Relaxed point defects in Mg4Ga2N (I41/amd)

Each is one defect in a periodic cell, named by the atoms that it adds and removes. Nearby atoms may have rearranged, and its site needn't be the most stable one. Unless it was free, the lattice is the bulk crystal's, which may come from another functional.

One N vacancy (Ga20Mg40N9), relaxed in r2SCAN:
69
Lattice="8.4504 -4.2252 0 -4.2252 -8.4504 0 2.1126 6.3378 -12.6394" pbc="T T T"
Ga 4.24 -5.241 -11.75
Ga 4.245 -1.091 -11.754
Ga 8.432 -1.098 -11.754
Ga -0.019 -1.023 -11.76
Ga 4.225 3.171 -11.792
Mg 2.098 -3.164 -11.588
Mg 6.338 -3.168 -11.65
Mg 2.126 1.052 -11.589
Mg 6.338 1.073 -11.588
Mg 2.113 5.265 -11.589
Mg 2.091 -5.276 -9.558
Mg 2.112 -1.056 -9.556
Mg 2.13 3.165 -9.56
Mg 6.347 -5.316 -9.54
N -2.116 -3.183 -9.483
N 2.096 -3.166 -9.475
Mg 6.331 -1.021 -9.54
N 2.127 1.055 -9.477
N 6.34 1.071 -9.482
Mg -0.006 -3.185 -9.398
Mg 4.188 -3.179 -9.417
Mg 0.035 1.067 -9.417
Mg 4.23 1.071 -9.399
Mg 8.45 1.058 -9.402
Mg -2.117 -3.181 -7.37
Mg 2.095 -3.168 -7.37
Mg 2.128 1.057 -7.371
Mg 6.342 1.069 -7.37
Mg 6.339 -3.17 -7.308
Ga 0.001 -5.282 -7.172
Ga 4.26 -5.262 -7.2
Ga 4.263 -1.072 -7.204
Ga 8.414 -1.076 -7.206
Ga -0.039 -1.037 -7.203
Ga -2.117 -5.285 -5.464
Ga 2.118 -5.281 -5.463
Ga 2.109 -1.053 -5.48
Ga 6.341 -5.289 -5.43
Ga 6.337 -1.049 -5.437
Mg -0.002 -7.403 -5.27
Mg 4.225 -7.397 -5.27
Mg 0.002 -3.164 -5.271
Mg 4.202 -3.165 -5.261
Mg 8.474 -3.165 -5.261
Mg 6.337 -3.158 -3.25
Mg -2.11 -7.397 -3.227
N 0.003 -7.392 -3.164
Mg 2.116 -7.394 -3.238
N 4.228 -7.39 -3.161
Mg 6.336 -7.405 -3.243
N 0 -3.174 -3.16
Mg 2.109 -3.166 -3.225
N 4.219 -3.163 -3.157
N 8.451 -3.175 -3.159
Mg 4.225 -9.507 -3.077
Mg -0.001 -5.285 -3.083
Mg 4.228 -5.277 -3.093
Mg -0.013 -1.061 -3.089
Mg 4.239 -1.052 -3.079
Mg 4.222 -11.64 -1.059
Mg 0.005 -7.393 -1.051
Mg 4.223 -7.372 -1.06
Mg -0.015 -3.169 -1.05
Mg 4.239 -3.17 -1.05
Ga 2.105 -9.508 -0.883
Ga -2.105 -5.281 -0.886
Ga 2.116 -5.286 -0.857
Ga 2.109 -1.053 -0.863
Ga 6.336 -5.281 -0.839
